Relaxed surfaces of BeP2 (C2/c)

Miller indices refer to the conventional cell with roughly a = 10.0 Å, b = 10.0 Å, c = 7.9 Å, beta = 108.5°. A slab's termination, or an adsorbate's site, needn't be the most stable one. Unless it was free, the lattice is the bulk crystal's, which may come from another functional.

A (11-1) slab (16 Be and 32 P atoms), relaxed in r2SCAN+rVV10:
48
Lattice="7.0848 0 0 -1.7666 9.1959 0 0 0 23.1105" pbc="T T F"
P -0.929 5.686 6.649
P 2.697 5.654 6.651
P 4.414 8.726 6.666
Be 0.869 2.617 7.332
Be 4.437 2.631 7.335
Be 0.89 8.645 7.252
P 6.206 3.707 7.546
P 0.892 6.598 7.48
Be 4.419 6.722 7.503
P 0.843 0.513 7.565
P 4.459 0.531 7.593
P 2.644 3.675 7.568
Be 0.892 6.617 9.635
P 4.42 6.645 9.648
P 0.866 0.493 9.786
P 4.447 0.53 9.819
P 2.689 3.55 9.809
P 6.172 3.561 9.795
Be 2.63 1.472 10.452
Be 6.225 1.496 10.483
P 0.889 4.639 10.474
Be 4.428 4.682 10.487
P -0.859 7.605 10.467
P 2.629 7.63 10.489
P 2.689 1.566 12.622
P 6.177 1.591 12.644
Be 0.89 4.514 12.624
P 4.43 4.557 12.637
Be -0.907 7.7 12.628
Be 2.689 7.723 12.658
P -0.853 5.635 13.315
P 2.63 5.646 13.301
P 0.872 8.666 13.291
P 4.452 8.703 13.324
P 0.898 2.551 13.463
Be 4.427 2.578 13.476
P 2.675 5.521 15.543
P 0.86 8.665 15.517
P 4.475 8.683 15.545
Be 0.9 2.474 15.607
P 4.427 2.598 15.63
P -0.888 5.489 15.564
Be 0.881 6.565 15.775
Be 4.45 6.579 15.779
Be 4.428 0.551 15.859
P 0.905 0.47 16.444
P 2.622 3.542 16.46
P 6.247 3.509 16.461

A (111) slab (24 Be and 48 P atoms), relaxed in r2SCAN+rVV10:
72
Lattice="7.0848 0 0 -1.7673 11.6032 0 0 0 27.2165" pbc="T T F"
P 2.637 9.006 7.066
P 0.94 7.734 7.726
P 4.359 7.754 7.69
Be -0.891 8.864 7.682
Be 4.398 5.559 7.84
P 2.648 2.275 7.89
P 6.206 2.309 7.892
Be 0.912 5.532 7.853
P 2.673 4.456 8.292
P 6.181 4.512 8.304
Be 2.658 10.711 8.77
P -0.877 10.758 8.814
P 4.43 1.418 8.917
Be 0.887 1.477 8.936
P 0.888 7.986 9.924
P 4.44 8.009 9.884
P 0.918 10.175 10.005
P 4.404 10.189 9.986
P 6.232 5.047 10.472
P 2.63 5.054 10.457
Be -0.902 7.187 10.722
Be 2.687 7.208 10.733
Be 4.426 1.996 11.016
P 0.894 1.976 11.074
P 4.427 4.127 11.332
Be 0.892 4.097 11.362
P 2.693 1.178 12.092
P 6.168 1.196 12.069
Be 0.86 10.628 12.119
Be 4.458 10.647 12.094
P -0.852 7.655 12.824
P 2.63 7.669 12.823
P -0.901 9.846 13.026
P 2.678 9.868 12.99
P 0.891 4.736 13.408
Be 4.426 4.747 13.383
Be 0.891 6.856 13.833
P 4.426 6.868 13.808
P 2.639 1.736 14.226
P 6.218 1.757 14.19
P 2.688 3.934 14.393
P 6.17 3.948 14.393
Be 0.859 0.956 15.122
Be 4.457 0.975 15.098
P -0.85 10.408 15.147
P 2.624 10.425 15.124
P 0.89 7.476 15.884
Be 4.425 7.506 15.854
P 4.423 9.627 16.143
Be 0.891 9.607 16.201
Be 2.63 4.395 16.484
Be 6.22 4.416 16.495
P -0.915 6.556 16.745
P 2.687 6.55 16.759
P 0.914 1.414 17.23
P 4.399 1.428 17.212
P 0.878 3.594 17.332
P 4.43 3.617 17.292
Be 4.43 10.126 18.28
P 0.887 10.185 18.3
P 6.195 0.846 18.403
Be 2.659 0.893 18.446
P -0.863 7.091 18.913
P 2.645 7.147 18.925
P -0.889 9.295 19.325
P 2.669 9.328 19.326
Be 0.92 6.044 19.377
Be 4.405 6.071 19.363
Be 6.208 2.739 19.534
P 0.958 3.849 19.527
P 4.378 3.869 19.491
P 2.68 2.598 20.151

A (110) slab (16 Be and 32 P atoms), relaxed in r2SCAN+rVV10:
48
Lattice="7.0848 0 0 -1.7669 7.7074 0 0 0 26.6388" pbc="T T F"
P -0.944 5.023 6.656
P 2.718 5.045 6.667
P 4.421 3.697 7.031
Be 0.891 4.154 7.309
P -0.9 6.591 8.191
P 2.676 6.601 8.221
Be 0.882 7.653 8.388
Be 4.436 7.682 8.408
P 0.894 2.998 9.077
Be 4.426 3.128 9.065
P 2.716 1.805 9.423
P 6.146 1.834 9.427
P -0.853 5.893 10.328
P 2.627 5.896 10.345
Be 0.891 4.591 10.547
P 4.429 4.643 10.562
P 2.641 0.989 11.478
P 6.214 1.03 11.478
Be -0.906 7.554 11.728
Be 2.685 7.574 11.728
P 0.894 3.875 12.565
Be 4.427 3.924 12.568
P 2.693 2.649 12.928
P 6.169 2.675 12.936
P -0.851 6.657 13.703
P 2.625 6.682 13.711
Be 0.891 5.408 14.071
P 4.424 5.456 14.074
Be 2.632 1.757 14.91
Be 6.224 1.778 14.91
P 0.871 0.594 15.161
P 4.443 0.635 15.161
P 0.889 4.688 16.077
Be 4.427 4.741 16.091
P 2.691 3.435 16.293
P 6.17 3.439 16.311
P -0.828 7.498 17.212
P 2.602 7.527 17.215
Be 0.892 6.204 17.574
P 4.423 6.334 17.562
Be 0.881 1.649 18.231
Be 4.435 1.678 18.251
P 2.642 2.731 18.418
P 6.217 2.74 18.448
Be 4.427 5.178 19.329
P 0.897 5.634 19.608
P -0.823 4.309 19.983
P 2.599 4.286 19.972

A (10-1) slab (24 Be and 48 P atoms), relaxed in r2SCAN+rVV10:
72
Lattice="10.0192 0 0 0 10.623 0 0 0 24.3538" pbc="T T F"
P 1.817 2.635 6.726
P 3.192 7.947 6.726
P 3.28 0.996 6.76
P 1.729 6.307 6.76
Be 2.744 4.502 7.19
Be 2.265 9.813 7.19
P 9.234 0.861 8.491
P 0.575 2.59 8.532
P 4.38 4.512 8.549
P 5.795 6.173 8.491
P 4.435 7.901 8.532
P 0.63 9.823 8.549
P 4.372 0.901 8.663
P 0.637 6.213 8.663
Be 9.644 4.367 8.937
Be 5.384 9.679 8.937
Be 5.362 2.732 9.011
Be 9.667 8.043 9.011
Be 1.784 2.629 10.316
Be 3.225 7.94 10.316
Be 8.192 0.9 10.385
P 6.929 2.627 10.409
P 3.118 4.363 10.418
P 8.128 4.473 10.406
Be 6.837 6.212 10.385
P 8.1 7.939 10.409
P 1.892 9.675 10.418
P 6.9 9.785 10.406
P 3.065 0.916 10.457
P 1.945 6.227 10.457
P 9.388 0.874 12.125
P 5.641 6.186 12.125
Be 4.377 0.827 12.161
P 0.664 2.647 12.177
P 5.585 2.647 12.177
P 9.388 4.419 12.229
Be 4.377 4.466 12.193
Be 0.632 6.139 12.161
P 4.346 7.958 12.177
P 9.444 7.958 12.177
P 5.641 9.731 12.229
Be 0.632 9.778 12.193
P 8.128 0.82 13.948
P 3.118 0.931 13.936
P 6.929 2.666 13.945
P 3.065 4.378 13.897
P 6.9 6.132 13.948
P 1.892 6.242 13.936
P 8.1 7.978 13.945
P 1.945 9.69 13.897
Be 1.784 2.665 14.038
Be 8.192 4.393 13.969
Be 3.225 7.977 14.038
Be 6.837 9.705 13.969
Be 5.362 2.562 15.342
Be 9.667 7.873 15.342
Be 9.644 0.927 15.417
Be 5.384 6.238 15.417
P 4.372 4.392 15.691
P 0.637 9.704 15.691
P 4.38 0.782 15.804
P 0.575 2.704 15.821
P 0.63 6.093 15.804
P 4.435 8.015 15.821
P 9.234 4.433 15.863
P 5.795 9.744 15.863
Be 2.744 0.792 17.164
Be 2.265 6.103 17.164
P 1.817 2.659 17.628
P 3.28 4.298 17.594
P 3.192 7.97 17.628
P 1.729 9.61 17.594
